Relaxed point defects in BeSb2 (C2/c)

Each is one defect in a periodic cell, named by the atoms that it adds and removes. Nearby atoms may have rearranged, and its site needn't be the most stable one. Unless it was free, the lattice is the bulk crystal's, which may come from another functional.

One Be vacancy (Be15Sb32, charge -2), relaxed in r2SCAN+rVV10:
47
Lattice="-2.9719 5.9352 -8.8029 -2.9719 -5.9352 -8.8029 -11.8749 0 -0.0031" pbc="T T T"
Sb -6.676 -0.984 -15.41
Sb -12.593 -0.512 -15.437
Be -8.186 -2.233 -13.926
Be -11.133 0.733 -13.932
Sb -14.126 -2.239 -13.759
Sb -5.222 0.723 -13.676
Sb -9.625 -0.721 -12.712
Sb -12.572 2.267 -12.697
Be -15.58 -0.746 -12.484
Be -6.729 2.175 -12.46
Sb -11.366 -2.198 -11.031
Sb -4.966 -2.228 -10.986
Sb -14.078 0.523 -11.017
Sb -5.449 3.716 -10.999
Sb -8.319 1.042 -10.928
Sb -10.81 3.556 -10.858
Be -3.698 -3.7 -9.491
Be -12.547 -0.662 -9.488
Be -6.685 5.201 -9.472
Sb -6.711 -0.71 -9.366
Sb -12.593 5.18 -9.358
Sb -9.668 -3.7 -9.338
Sb -3.724 2.218 -9.338
Sb -10.975 0.893 -8.393
Sb -8.257 3.659 -8.366
Sb -5.174 -5.184 -8.288
Sb -14.067 -2.188 -8.287
Be -11.153 -5.202 -8.08
Be -8.165 -2.191 -8.11
Be -5.23 0.734 -8.086
Be -14.083 3.72 -8.117
Sb -12.83 2.167 -6.671
Sb -12.408 -3.726 -6.576
Sb -6.914 -3.708 -6.631
Sb -9.7 -0.956 -6.631
Sb -3.736 -0.517 -6.606
Sb -6.502 2.241 -6.627
Be -11.143 -2.22 -5.103
Be -2.226 0.729 -5.137
Sb -5.217 -2.24 -4.897
Sb -8.171 0.699 -4.904
Sb -12.629 -0.741 -3.895
Sb -3.707 2.217 -3.9
Be -9.65 2.215 -3.719
Be -6.723 -0.784 -3.629
Sb -5.197 0.497 -2.187
Sb -11.142 0.975 -2.201

One Be vacancy (Be15Sb32, charge -1, atomic moments summing to 0.5 μB), relaxed in r2SCAN+rVV10:
47
Lattice="-2.9719 5.9352 -8.8029 -2.9719 -5.9352 -8.8029 -11.8749 0 -0.0031" pbc="T T T"
Sb -6.673 -0.99 -15.41
Sb -12.613 -0.511 -15.424
Be -8.187 -2.227 -13.93
Be -11.129 0.749 -13.926
Sb -14.123 -2.234 -13.745
Sb -5.217 0.727 -13.684
Sb -9.628 -0.725 -12.715
Sb -12.583 2.267 -12.691
Be -15.586 -0.751 -12.481
Be -6.731 2.162 -12.466
Sb -11.355 -2.2 -11.031
Sb -4.971 -2.221 -10.98
Sb -14.073 0.529 -11.006
Sb -5.449 3.701 -11.004
Sb -8.327 1.042 -10.93
Sb -10.814 3.578 -10.868
Be -3.712 -3.716 -9.491
Be -12.529 -0.673 -9.504
Be -6.704 5.178 -9.497
Sb -6.718 -0.711 -9.375
Sb -12.599 5.18 -9.363
Sb -9.662 -3.709 -9.338
Sb -3.721 2.219 -9.331
Sb -10.931 0.929 -8.387
Sb -5.192 -5.199 -8.273
Sb -14.061 -2.18 -8.282
Sb -8.259 3.66 -8.309
Be -11.163 -5.195 -8.091
Be -8.163 -2.191 -8.12
Be -5.232 0.731 -8.101
Be -14.08 3.726 -8.119
Sb -12.819 2.179 -6.67
Sb -12.4 -3.723 -6.576
Sb -6.919 -3.704 -6.631
Sb -9.697 -0.957 -6.644
Sb -3.731 -0.517 -6.61
Sb -6.5 2.199 -6.613
Be -11.143 -2.201 -5.1
Be -2.219 0.74 -5.137
Sb -5.208 -2.244 -4.91
Sb -8.178 0.69 -4.898
Sb -12.635 -0.738 -3.886
Sb -3.705 2.221 -3.901
Be -9.647 2.208 -3.71
Be -6.718 -0.798 -3.646
Sb -5.203 0.507 -2.204
Sb -11.145 0.98 -2.2

One Sb vacancy (Be16Sb31, charge +1), loosely relaxed in r2SCAN+rVV10:
47
Lattice="-2.9719 5.9352 -8.8029 -2.9719 -5.9352 -8.8029 -11.8749 0 -0.0031" pbc="T T T"
Be -14.351 0.491 -16.659
Sb -6.672 -0.972 -15.439
Sb -12.559 -0.531 -15.42
Be -8.16 -2.215 -13.955
Be -11.115 0.742 -13.924
Sb -14.066 -2.236 -13.719
Sb -5.199 0.728 -13.703
Sb -9.667 -0.806 -12.705
Sb -12.6 2.223 -12.702
Be -15.582 -0.763 -12.506
Be -6.657 2.214 -12.479
Sb -11.26 -2.364 -11.023
Sb -4.985 -2.251 -11.042
Sb -14.066 0.477 -11.03
Sb -8.207 0.969 -11.038
Sb -10.875 3.718 -11.027
Sb -5.467 3.775 -10.988
Be -12.526 -0.839 -9.571
Be -3.732 -3.718 -9.519
Be -9.673 2.204 -9.512
Be -6.766 5.282 -9.547
Sb -6.667 -0.726 -9.4
Sb -3.696 2.214 -9.355
Sb -12.656 5.164 -9.417
Sb -5.2 -5.194 -8.327
Sb -14.1 -2.229 -8.317
Sb -11.145 0.725 -8.319
Sb -8.158 3.706 -8.317
Be -5.199 0.741 -8.127
Be -14.093 3.722 -8.123
Be -7.925 -2.03 -7.874
Sb -12.419 -3.683 -6.596
Sb -6.832 -3.744 -6.576
Sb -9.683 -0.991 -6.622
Sb -3.702 -0.514 -6.649
Sb -12.842 2.208 -6.627
Sb -6.455 2.205 -6.63
Be -11.152 -2.22 -5.097
Be -2.253 0.746 -5.129
Sb -5.157 -2.177 -4.881
Sb -8.145 0.699 -4.937
Sb -12.652 -0.74 -3.912
Sb -3.799 2.181 -3.841
Be -9.599 2.165 -3.713
Be -6.599 -0.65 -3.606
Sb -11.164 0.989 -2.245
Sb -5.469 0.843 -1.993

One Sb vacancy (Be16Sb31, charge -3), loosely relaxed in r2SCAN+rVV10:
47
Lattice="-2.9719 5.9352 -8.8029 -2.9719 -5.9352 -8.8029 -11.8749 0 -0.0031" pbc="T T T"
Sb -6.696 -0.988 -15.396
Sb -12.705 -0.567 -15.398
Be -8.183 -2.364 -13.985
Be -11.167 0.707 -13.979
Sb -14.296 -2.187 -13.591
Sb -5.268 0.727 -13.626
Sb -9.624 -0.738 -12.792
Sb -12.613 2.213 -12.699
Be -6.792 2.185 -12.445
Be -15.933 -0.775 -12.095
Sb -11.362 -2.194 -11.065
Sb -14.126 0.525 -10.965
Sb -10.91 3.746 -10.979
Sb -5.429 3.708 -11.036
Sb -8.164 0.84 -10.947
Sb -5.407 -1.488 -9.941
Be -9.673 2.206 -9.591
Be -3.905 -3.49 -9.457
Be -12.616 -0.755 -9.516
Be -6.71 5.203 -9.543
Sb -9.595 -3.673 -9.393
Sb -12.672 5.296 -9.368
Sb -3.712 2.251 -9.296
Be -7.87 -2.207 -8.36
Sb -5.19 -5.198 -8.304
Sb -14.087 -2.281 -8.255
Be -5.066 0.446 -8.269
Sb -11.129 0.756 -8.315
Sb -8.2 3.661 -8.317
Be -11.123 -5.171 -8.101
Be -14.076 3.775 -8.105
Sb -9.503 -0.982 -6.757
Sb -6.4 2.05 -6.754
Sb -6.896 -3.722 -6.645
Sb -3.634 -0.504 -6.557
Sb -12.876 2.205 -6.616
Sb -12.372 -3.761 -6.528
Be -11.057 -2.205 -5.171
Be -2.236 0.753 -5.074
Sb -5.217 -2.224 -4.898
Sb -8.192 0.77 -4.943
Sb -12.59 -0.724 -3.94
Sb -3.611 2.311 -3.841
Be -6.726 -0.723 -3.7
Be -9.716 2.252 -3.698
Sb -5.164 0.533 -2.292
Sb -11.297 1.12 -2.183

One interstitial Sb atom (Be16Sb33, charge +1), loosely relaxed in r2SCAN+rVV10:
49
Lattice="-2.9719 5.9352 -8.8029 -2.9719 -5.9352 -8.8029 -11.8749 0 -0.0031" pbc="T T T"
Sb -6.598 -1.017 -15.352
Sb -12.733 -0.592 -15.356
Be -8.16 -2.202 -13.895
Be -11.241 0.65 -13.814
Sb -14.193 -2.28 -13.678
Sb -5.167 0.763 -13.702
Sb -9.649 -0.733 -12.725
Sb -12.603 2.271 -12.664
Be -15.58 -0.7 -12.474
Be -6.635 2.222 -12.525
Sb -11.425 -2.178 -11.092
Sb -8.254 1.085 -11.096
Sb -4.983 -2.144 -10.977
Sb -14.101 0.549 -10.986
Sb -5.396 3.683 -11.05
Sb -10.917 3.764 -10.964
Be -12.571 -0.681 -9.563
Be -6.755 5.122 -9.623
Be -9.677 2.251 -9.496
Sb -9.737 -3.636 -9.377
Be -3.74 -3.599 -9.419
Sb -6.718 -0.572 -9.393
Sb -3.701 2.262 -9.319
Sb -12.623 5.238 -9.279
Sb -5.113 -5.439 -8.384
Sb -11.077 0.718 -8.295
Sb -8.193 3.708 -8.258
Be -8.201 -2.171 -8.214
Sb -14.021 -2.108 -8.221
Be -11.139 -5.171 -8.063
Be -14.059 3.707 -8.113
Be -5.184 0.804 -8.048
Sb -5.5 -2.594 -7.426
Sb -7.518 -4.442 -7.121
Sb -12.811 2.212 -6.655
Sb -12.362 -3.667 -6.571
Sb -9.595 -0.985 -6.589
Sb -6.475 2.258 -6.565
Sb -3.539 -0.259 -6.524
Be -11.107 -2.175 -5.082
Be -2.074 0.884 -5.013
Sb -8.185 0.774 -4.891
Sb -5.018 -2.014 -4.747
Sb -3.681 2.279 -3.859
Sb -12.566 -0.69 -3.85
Be -6.716 -0.666 -3.659
Be -9.698 2.223 -3.7
Sb -5.216 0.571 -2.198
Sb -11.146 1.022 -2.116

One interstitial Sb atom (Be16Sb33, charge -1), loosely relaxed in r2SCAN+rVV10:
49
Lattice="-2.9719 5.9352 -8.8029 -2.9719 -5.9352 -8.8029 -11.8749 0 -0.0031" pbc="T T T"
Sb -6.621 -1.042 -15.427
Sb -12.526 -0.567 -15.419
Be -8.149 -2.255 -13.976
Be -11.045 0.756 -14
Sb -14.073 -2.251 -13.713
Sb -5.256 0.608 -13.583
Sb -9.539 -0.698 -12.821
Sb -12.48 2.314 -12.79
Be -15.56 -0.792 -12.429
Be -6.66 2.191 -12.449
Sb -11.237 -2.186 -11.152
Sb -13.997 0.599 -11.114
Sb -8.148 0.943 -10.988
Sb -10.869 3.712 -10.967
Sb -5.372 3.688 -11.031
Sb -4.972 -2.286 -10.947
Be -12.555 -0.725 -9.596
Be -6.603 5.205 -9.557
Be -3.577 -3.746 -9.458
Be -9.63 2.211 -9.515
Sb -9.63 -3.726 -9.328
Sb -6.655 -0.728 -9.273
Sb -3.677 2.21 -9.323
Sb -12.575 5.146 -9.293
Sb -13.004 -3.111 -8.685
Sb -3.143 -1.236 -8.671
Sb -5.086 -5.225 -8.306
Sb -11.097 0.717 -8.318
Sb -8.127 3.713 -8.339
Be -8.128 -2.238 -8.133
Be -14.04 3.661 -8.108
Be -11.063 -5.292 -8.024
Be -5.237 0.804 -8.023
Sb -6.827 -3.72 -6.691
Sb -9.632 -1.021 -6.661
Sb -12.8 2.18 -6.622
Sb -6.517 2.254 -6.612
Sb -12.224 -3.985 -6.262
Sb -3.898 -0.273 -6.244
Be -11.066 -2.207 -5.126
Be -2.118 0.765 -5.041
Sb -8.163 0.701 -4.926
Sb -5.232 -2.289 -4.823
Sb -12.588 -0.819 -3.951
Sb -3.695 2.214 -3.925
Be -6.688 -0.74 -3.651
Be -9.601 2.188 -3.707
Sb -5.161 0.5 -2.217
Sb -11.116 0.888 -2.236

One interstitial Sb atom (Be16Sb33, charge -3), loosely relaxed in r2SCAN+rVV10:
49
Lattice="-2.9719 5.9352 -8.8029 -2.9719 -5.9352 -8.8029 -11.8749 0 -0.0031" pbc="T T T"
Sb -6.839 -1.176 -15.37
Sb -12.563 -0.574 -15.431
Be -8.325 -2.285 -13.892
Be -11.136 0.744 -13.936
Sb -14.1 -2.271 -13.694
Sb -5.235 0.644 -13.645
Sb -9.687 -0.731 -12.68
Sb -12.512 2.315 -12.653
Be -15.593 -0.806 -12.472
Be -6.656 2.185 -12.458
Sb -5.094 -2.267 -11.073
Sb -14.1 0.547 -11.077
Sb -11.401 -2.246 -10.98
Sb -8.17 0.99 -10.997
Sb -5.434 3.696 -11.014
Sb -10.843 3.702 -10.901
Be -3.914 -3.74 -9.638
Be -12.587 -0.666 -9.604
Be -6.735 5.138 -9.567
Be -9.636 2.176 -9.484
Sb -9.684 -3.737 -9.264
Sb -6.709 -0.75 -9.312
Sb -3.739 2.207 -9.299
Sb -12.67 5.22 -9.275
Sb -14.535 -1.748 -8.703
Sb -5.284 -5.286 -8.288
Sb -11.127 0.71 -8.291
Sb -8.157 3.63 -8.303
Be -8.176 -2.244 -8.093
Be -5.277 0.772 -8.064
Be -14.157 3.696 -8.073
Be -11.071 -5.275 -8.044
Sb -14.073 -4.218 -7.525
Sb -6.923 -3.734 -6.623
Sb -9.62 -0.974 -6.603
Sb -3.818 -0.41 -6.559
Sb -12.85 2.212 -6.637
Sb -6.493 2.232 -6.591
Sb -11.722 -3.761 -6.277
Be -2.231 0.751 -5.163
Sb -5.193 -2.27 -4.869
Be -10.971 -2.01 -4.943
Sb -8.148 0.726 -4.888
Sb -3.802 2.187 -3.99
Sb -12.648 -0.699 -3.9
Be -6.69 -0.78 -3.662
Be -9.623 2.197 -3.668
Sb -5.23 0.487 -2.227
Sb -11.175 1.03 -2.205

Be in place of one Sb atom (Be17Sb31, charge -3), loosely relaxed in r2SCAN+rVV10:
48
Lattice="-2.9719 5.9352 -8.8029 -2.9719 -5.9352 -8.8029 -11.8749 0 -0.0031" pbc="T T T"
Sb -12.666 -0.425 -15.51
Sb -6.687 -0.964 -15.395
Be -11.126 0.724 -13.98
Be -8.18 -2.201 -13.878
Sb -14.036 -2.224 -13.705
Sb -5.173 0.75 -13.731
Sb -9.738 -0.793 -12.659
Sb -12.606 2.224 -12.726
Be -15.579 -0.748 -12.502
Be -6.67 2.201 -12.507
Sb -4.992 -2.222 -11.012
Sb -14.07 0.486 -11.005
Sb -8.193 0.948 -11.038
Sb -10.917 3.726 -10.993
Sb -5.44 3.726 -11.031
Sb -11.157 -2.44 -10.738
Be -12.566 -0.803 -9.567
Be -6.723 5.235 -9.587
Be -3.731 -3.728 -9.518
Be -9.663 2.2 -9.513
Be -9.648 -3.729 -9.299
Sb -6.723 -0.767 -9.301
Sb -3.711 2.212 -9.332
Sb -12.622 5.204 -9.3
Sb -5.224 -5.209 -8.302
Be -11.041 -5.083 -8.304
Be -8.256 -2.32 -8.265
Sb -14.1 -2.222 -8.285
Sb -11.135 0.706 -8.286
Sb -8.165 3.724 -8.293
Be -5.22 0.732 -8.088
Be -14.096 3.713 -8.088
Sb -12.321 -3.752 -6.693
Sb -6.988 -3.676 -6.699
Sb -9.578 -1.022 -6.661
Sb -3.735 -0.526 -6.593
Sb -12.82 2.231 -6.592
Sb -6.472 2.225 -6.584
Be -11.124 -2.219 -5.169
Be -2.247 0.754 -5.12
Sb -5.219 -2.237 -4.876
Sb -8.16 0.73 -4.869
Sb -12.616 -0.74 -3.94
Sb -3.766 2.175 -3.837
Be -6.616 -0.675 -3.601
Be -9.554 2.268 -3.605
Sb -11.127 0.966 -2.22
Sb -5.388 0.708 -1.955

Sb in place of one Be atom (Be15Sb33, charge +1), loosely relaxed in r2SCAN+rVV10:
48
Lattice="-2.9719 5.9352 -8.8029 -2.9719 -5.9352 -8.8029 -11.8749 0 -0.0031" pbc="T T T"
Sb -6.685 -0.986 -15.44
Sb -12.612 -0.511 -15.405
Be -8.149 -2.23 -13.958
Be -11.107 0.733 -13.96
Sb -5.254 0.76 -13.713
Sb -14.116 -2.138 -13.629
Sb -9.57 -0.698 -12.779
Sb -12.557 2.267 -12.762
Be -15.699 -0.739 -12.494
Be -6.687 2.248 -12.476
Sb -11.104 -2.583 -11.381
Sb -14.269 0.672 -11.157
Sb -5.014 -2.224 -10.988
Sb -8.161 0.981 -10.991
Sb -5.404 3.698 -10.989
Sb -10.928 3.753 -11.004
Be -3.8 -3.783 -9.583
Sb -12.491 -0.865 -9.551
Be -9.611 2.302 -9.572
Be -6.67 5.197 -9.552
Sb -9.606 -3.754 -9.288
Sb -6.681 -0.725 -9.305
Sb -12.619 5.201 -9.31
Sb -3.718 2.271 -9.225
Sb -5.221 -5.229 -8.297
Sb -8.14 3.735 -8.304
Be -11.137 -5.217 -8.092
Sb -14.339 -2.434 -8.073
Be -8.151 -2.211 -8.136
Be -5.215 0.738 -8.073
Sb -10.996 1.042 -8.057
Be -14.071 3.741 -8.089
Sb -9.674 -1.039 -6.665
Sb -12.368 -3.766 -6.573
Sb -6.885 -3.69 -6.633
Sb -6.474 2.232 -6.618
Sb -3.746 -0.451 -6.54
Sb -12.882 2.314 -6.513
Be -11.153 -2.215 -5.137
Be -2.197 0.735 -5.075
Sb -8.201 0.727 -4.984
Sb -5.237 -2.196 -4.861
Sb -12.606 -0.765 -3.887
Sb -3.719 2.222 -3.895
Be -9.765 2.116 -3.817
Be -6.73 -0.683 -3.69
Sb -5.194 0.476 -2.214
Sb -11.138 0.959 -2.199

Sb in place of one Be atom (Be15Sb33, charge +3), loosely relaxed in r2SCAN+rVV10:
48
Lattice="-2.9719 5.9352 -8.8029 -2.9719 -5.9352 -8.8029 -11.8749 0 -0.0031" pbc="T T T"
Sb -6.702 -0.964 -15.412
Sb -12.639 -0.499 -15.404
Be -8.167 -2.211 -13.912
Be -11.15 0.743 -13.934
Sb -14.133 -2.193 -13.709
Sb -5.263 0.738 -13.695
Sb -9.589 -0.657 -12.757
Sb -12.556 2.306 -12.719
Be -15.693 -0.783 -12.516
Be -6.69 2.244 -12.482
Sb -11.153 -2.42 -11.214
Sb -14.34 0.754 -11.175
Sb -5.005 -2.204 -10.954
Sb -8.156 0.981 -10.987
Sb -10.926 3.771 -10.955
Sb -5.454 3.751 -11.003
Be -3.785 -3.76 -9.551
Be -9.625 2.279 -9.563
Sb -12.641 -0.744 -9.538
Be -6.7 5.213 -9.505
Sb -9.623 -3.747 -9.267
Sb -6.701 -0.722 -9.298
Sb -12.649 5.223 -9.306
Sb -3.793 2.302 -9.247
Sb -5.226 -5.199 -8.272
Sb -8.167 3.726 -8.251
Be -11.166 -5.21 -8.084
Be -8.151 -2.201 -8.109
Be -5.247 0.743 -8.067
Sb -10.966 0.948 -8.061
Be -14.107 3.762 -8.11
Sb -14.321 -2.403 -8.017
Sb -6.91 -3.695 -6.606
Sb -9.624 -1.02 -6.565
Sb -6.48 2.236 -6.57
Sb -12.935 2.287 -6.553
Sb -12.361 -3.761 -6.523
Sb -3.788 -0.434 -6.516
Be -11.163 -2.188 -5.075
Be -2.237 0.75 -5.056
Sb -5.247 -2.217 -4.862
Sb -8.17 0.729 -4.902
Sb -12.63 -0.723 -3.872
Sb -3.721 2.26 -3.856
Be -9.729 2.165 -3.758
Be -6.708 -0.704 -3.65
Sb -5.191 0.514 -2.19
Sb -11.151 0.975 -2.19

Sb in place of one Be atom (Be15Sb33, charge -1), relaxed in r2SCAN+rVV10:
48
Lattice="-2.9719 5.9352 -8.8029 -2.9719 -5.9352 -8.8029 -11.8749 0 -0.0031" pbc="T T T"
Sb -6.685 -1.014 -15.425
Sb -12.72 -0.348 -15.282
Be -8.155 -2.268 -13.954
Be -11.09 0.779 -13.928
Sb -5.17 0.726 -13.756
Sb -14.112 -2.226 -13.652
Sb -9.693 -0.829 -12.823
Sb -12.673 2.147 -12.709
Be -6.571 2.296 -12.609
Be -15.627 -0.739 -12.46
Sb -7.962 0.798 -11.297
Sb -11.13 4.029 -11.217
Sb -11.335 -2.256 -11.024
Sb -4.996 -2.219 -10.975
Sb -14.132 0.441 -10.975
Sb -5.391 3.695 -11.018
Be -12.7 -0.888 -9.56
Be -6.611 5.24 -9.598
Be -3.766 -3.724 -9.536
Sb -9.689 2.196 -9.54
Sb -9.631 -3.713 -9.305
Sb -6.669 -0.729 -9.284
Sb -3.68 2.225 -9.299
Sb -12.645 5.275 -9.203
Sb -5.159 -5.223 -8.32
Sb -14.214 -2.265 -8.306
Be -11.151 -5.114 -8.071
Be -8.143 -2.244 -8.117
Be -5.2 0.781 -8.113
Be -14.077 3.69 -8.088
Sb -8.03 4.008 -8.099
Sb -11.361 0.357 -8.03
Sb -6.86 -3.732 -6.657
Sb -12.411 -3.639 -6.625
Sb -3.729 -0.449 -6.611
Sb -12.872 2.213 -6.556
Sb -6.436 2.238 -6.621
Sb -9.586 -1.155 -6.498
Be -11.171 -2.27 -5.074
Be -2.235 0.718 -5.088
Sb -5.189 -2.198 -4.922
Sb -8.166 0.756 -4.945
Sb -12.602 -0.746 -3.9
Sb -3.712 2.213 -3.899
Be -6.611 -0.631 -3.756
Be -9.631 2.2 -3.68
Sb -5.194 0.503 -2.204
Sb -11.146 0.993 -2.172

Sb in place of one Be atom (Be15Sb33, charge -3), loosely relaxed in r2SCAN+rVV10:
48
Lattice="-2.9719 5.9352 -8.8029 -2.9719 -5.9352 -8.8029 -11.8749 0 -0.0031" pbc="T T T"
Sb -6.678 -0.93 -15.395
Sb -12.649 -0.435 -15.439
Be -11.186 0.83 -14
Be -8.183 -2.173 -13.941
Sb -14.126 -2.152 -13.667
Sb -5.147 0.737 -13.626
Sb -9.635 -0.612 -12.841
Sb -12.668 2.258 -12.714
Be -6.664 2.25 -12.497
Be -15.583 -0.723 -12.375
Sb -11.147 -2.445 -11.352
Sb -8.182 1.047 -11.01
Sb -5.417 3.705 -11.024
Sb -10.942 3.786 -10.986
Sb -5 -2.177 -10.949
Sb -14.068 0.477 -10.929
Be -3.871 -3.793 -9.59
Be -9.622 2.348 -9.581
Be -6.695 5.136 -9.547
Sb -9.617 -3.738 -9.306
Sb -6.707 -0.667 -9.288
Sb -3.717 2.242 -9.268
Sb -12.663 5.248 -9.313
Sb -12.389 -1.213 -9.06
Sb -5.288 -5.272 -8.315
Sb -8.178 3.732 -8.317
Be -8.186 -2.187 -8.152
Be -11.171 -5.168 -8.102
Be -5.265 0.825 -8.052
Sb -10.934 1.074 -8.052
Be -14.136 3.77 -8.111
Sb -2.779 -2.623 -7.837
Sb -6.934 -3.663 -6.678
Sb -12.334 -3.729 -6.555
Sb -9.664 -1.033 -6.626
Sb -12.929 2.341 -6.564
Sb -6.473 2.281 -6.566
Sb -3.816 -0.317 -6.503
Be -11.183 -2.183 -5.135
Be -2.239 0.819 -5.094
Sb -5.208 -2.176 -4.861
Sb -8.171 0.722 -4.929
Sb -12.638 -0.695 -3.923
Sb -3.771 2.27 -3.885
Be -9.733 2.166 -3.808
Be -6.712 -0.701 -3.651
Sb -5.191 0.44 -2.194
Sb -11.165 1.046 -2.21

Sb in place of one Be atom (Be15Sb33, charge +2, atomic moments summing to 0.4 μB), loosely relaxed in r2SCAN+rVV10:
48
Lattice="-2.9719 5.9352 -8.8029 -2.9719 -5.9352 -8.8029 -11.8749 0 -0.0031" pbc="T T T"
Sb -6.683 -0.979 -15.432
Sb -12.618 -0.517 -15.415
Be -11.123 0.732 -13.959
Be -8.15 -2.227 -13.947
Sb -14.124 -2.182 -13.688
Sb -5.246 0.739 -13.717
Sb -9.573 -0.684 -12.781
Sb -12.548 2.282 -12.748
Be -15.688 -0.773 -12.518
Be -6.679 2.237 -12.494
Sb -11.119 -2.518 -11.319
Sb -14.307 0.709 -11.184
Sb -4.999 -2.224 -10.981
Sb -8.15 0.973 -11.003
Sb -5.419 3.717 -11.006
Sb -10.917 3.754 -10.992
Be -3.787 -3.785 -9.577
Sb -12.555 -0.801 -9.555
Be -9.601 2.289 -9.578
Be -6.674 5.2 -9.538
Sb -9.608 -3.76 -9.296
Sb -6.685 -0.733 -9.317
Sb -12.628 5.201 -9.322
Sb -3.749 2.277 -9.25
Sb -5.216 -5.222 -8.289
Sb -8.144 3.731 -8.283
Be -11.143 -5.224 -8.1
Sb -14.33 -2.434 -8.053
Be -8.148 -2.214 -8.137
Be -5.225 0.731 -8.081
Sb -10.945 1.004 -8.05
Be -14.084 3.744 -8.11
Sb -12.355 -3.769 -6.561
Sb -6.894 -3.698 -6.631
Sb -9.637 -1.034 -6.621
Sb -6.471 2.228 -6.607
Sb -3.761 -0.455 -6.541
Sb -12.903 2.293 -6.542
Be -11.15 -2.207 -5.115
Be -2.215 0.736 -5.076
Sb -8.172 0.714 -4.954
Sb -5.236 -2.22 -4.88
Sb -12.612 -0.748 -3.889
Sb -3.715 2.236 -3.881
Be -9.739 2.126 -3.808
Be -6.706 -0.705 -3.681
Sb -5.182 0.487 -2.211
Sb -11.137 0.958 -2.21
